Relaxed structures: Mg0.25Zn0.75O/Mg0.25Cd0.0625Zn0.6875O on GaN(10−10)

Each layer is strained to the substrate's lattice, and an alloy is one quasirandom cell.

Bulk Mg0.25Cd0.0625Zn0.6875O, strained in its (10-10) plane (1 Cd, 4 Mg, 16 O and 11 Zn atoms), relaxed in r2SCAN+rVV10:
32
Lattice="10.362 0 0 0 6.364 0 0 -3.182 5.7495" pbc="T T T"
O 0.893 1.581 0.933
O 5.854 1.589 0.923
Cd 9.078 1.597 0.9
Zn 3.894 4.772 0.936
O 5.858 4.774 0.902
Zn 3.865 1.58 0.954
O 0.637 4.788 0.961
Mg 9.026 4.769 0.968
Mg 1.322 -0.021 1.95
O 3.275 -0.019 1.945
Zn 1.318 3.21 1.933
O 3.29 3.19 1.941
O 8.378 -0.1 2.005
Zn 6.412 -0.007 1.951
Zn 6.401 3.188 1.952
O 8.364 3.283 2.006
O 0.673 0.003 3.808
Zn 3.872 0.018 3.813
O 5.831 0.021 3.822
Zn 9.048 0.017 3.825
O 0.674 3.182 3.809
Zn 3.863 3.161 3.818
O 5.824 3.165 3.824
Zn 9.047 3.166 3.818
O 8.324 -1.592 4.653
Zn 1.335 -1.585 4.776
O 3.311 -1.591 4.805
Mg 6.378 -1.589 4.773
Zn 1.256 1.587 4.837
O 3.234 1.587 4.826
Mg 6.46 1.594 4.782
O 8.435 1.593 4.844

A superlattice of the two layers (2 Cd, 16 Mg, 64 O and 46 Zn atoms), relaxed in r2SCAN:
128
Lattice="10.362 0 0 0 6.364 0 0 0 22.8289" pbc="T T T"
O 0.667 1.594 0.91
Zn 3.875 1.579 0.923
O 5.848 1.615 0.905
Zn 9.053 1.614 0.943
O 0.662 4.787 0.9
Zn 3.876 4.799 0.916
O 5.852 4.779 0.897
Zn 9.046 4.768 0.921
Mg 1.268 0.006 1.863
O 3.225 0.005 1.904
Zn 6.452 0.013 1.883
O 8.438 0.005 1.898
Zn 1.286 3.195 1.869
O 3.265 3.192 1.89
Mg 6.429 3.201 1.889
O 8.392 3.195 1.899
O 0.676 0.007 3.727
O 0.666 3.183 3.742
O 5.842 3.179 3.747
Zn 9.052 3.181 3.745
Mg 3.864 6.363 3.748
O 5.821 0.027 3.752
Zn 9.059 0.019 3.762
Zn 3.865 3.188 3.771
Zn 1.28 1.59 4.728
O 3.262 1.579 4.726
Mg 6.447 1.606 4.724
O 8.407 1.6 4.723
Zn 1.274 4.782 4.722
O 3.251 4.789 4.721
Zn 6.443 4.784 4.708
O 8.424 4.781 4.699
Zn 9.053 4.787 6.549
O 0.664 1.594 6.595
Zn 3.871 1.61 6.597
O 5.848 1.583 6.584
Zn 9.05 1.578 6.579
Zn 3.867 4.749 6.584
O 0.666 4.765 6.589
O 5.841 4.78 6.585
O 8.439 3.198 7.522
O 8.397 6.348 7.524
Mg 6.436 0.002 7.557
Mg 1.266 3.182 7.551
O 3.222 3.181 7.583
Zn 6.455 3.178 7.56
Zn 1.285 6.358 7.556
O 3.263 6.358 7.567
O 0.682 3.178 9.423
Mg 3.863 3.183 9.427
O 5.814 3.21 9.422
Zn 9.061 3.218 9.382
O 0.667 6.349 9.434
Zn 3.87 6.337 9.442
O 5.843 6.319 9.414
Zn 9.051 6.312 9.37
O 8.351 1.584 10.17
Zn 1.328 1.583 10.384
O 3.305 1.59 10.399
Zn 6.389 1.583 10.365
O 3.251 4.748 10.426
Zn 1.271 4.761 10.449
Mg 6.468 4.763 10.405
O 8.437 4.764 10.441
Cd 9.049 1.591 12.202
O 0.869 1.573 12.287
Zn 3.869 1.57 12.286
O 5.866 1.579 12.273
O 0.646 4.783 12.317
Zn 3.889 4.769 12.29
O 5.856 4.765 12.26
Mg 9.042 4.761 12.312
Zn 1.317 3.199 13.285
O 3.293 3.176 13.285
Zn 6.411 3.185 13.298
O 8.377 3.275 13.346
Mg 1.323 6.342 13.294
O 3.275 6.345 13.29
Zn 6.428 6.342 13.297
O 8.394 6.258 13.344
O 0.678 -0.001 15.148
Zn 3.881 0.016 15.155
O 5.844 0.014 15.169
Zn 9.053 0.013 15.175
O 0.676 3.182 15.158
Zn 3.872 3.159 15.159
O 5.838 3.16 15.173
Zn 9.05 3.163 15.169
O 8.341 4.77 16.024
Mg 6.47 1.588 16.124
Zn 1.335 4.781 16.122
O 3.316 4.771 16.146
Mg 6.396 4.769 16.115
Zn 1.261 1.583 16.174
O 3.241 1.585 16.163
O 8.438 1.588 16.197
O 0.64 1.607 18.043
Zn 3.905 1.592 18.02
O 5.868 1.592 17.988
O 0.883 4.76 18.024
Zn 3.878 4.76 18.043
O 5.872 4.77 18.016
Cd 9.063 4.78 18.043
Mg 9.034 1.586 18.068
Zn 1.324 0.03 19.01
O 3.299 0.009 19.021
Zn 6.407 0.012 19.044
Mg 1.335 3.157 19.018
O 3.285 3.162 19.029
Zn 6.418 3.168 19.045
O 8.37 0.126 19.137
O 8.382 3.058 19.132
O 0.671 0.01 20.875
Zn 3.867 0.009 20.899
O 5.836 0.008 20.92
O 0.671 3.187 20.86
Zn 3.879 3.186 20.901
O 5.845 3.186 20.922
Zn 9.053 0.022 20.957
Zn 9.053 3.168 20.957
Zn 1.272 1.61 21.871
O 3.25 1.598 21.883
Mg 6.444 1.592 21.869
O 8.402 1.596 21.935
Zn 1.27 4.771 21.859
O 3.251 4.778 21.875
Mg 6.446 4.784 21.86
O 8.411 4.777 21.891
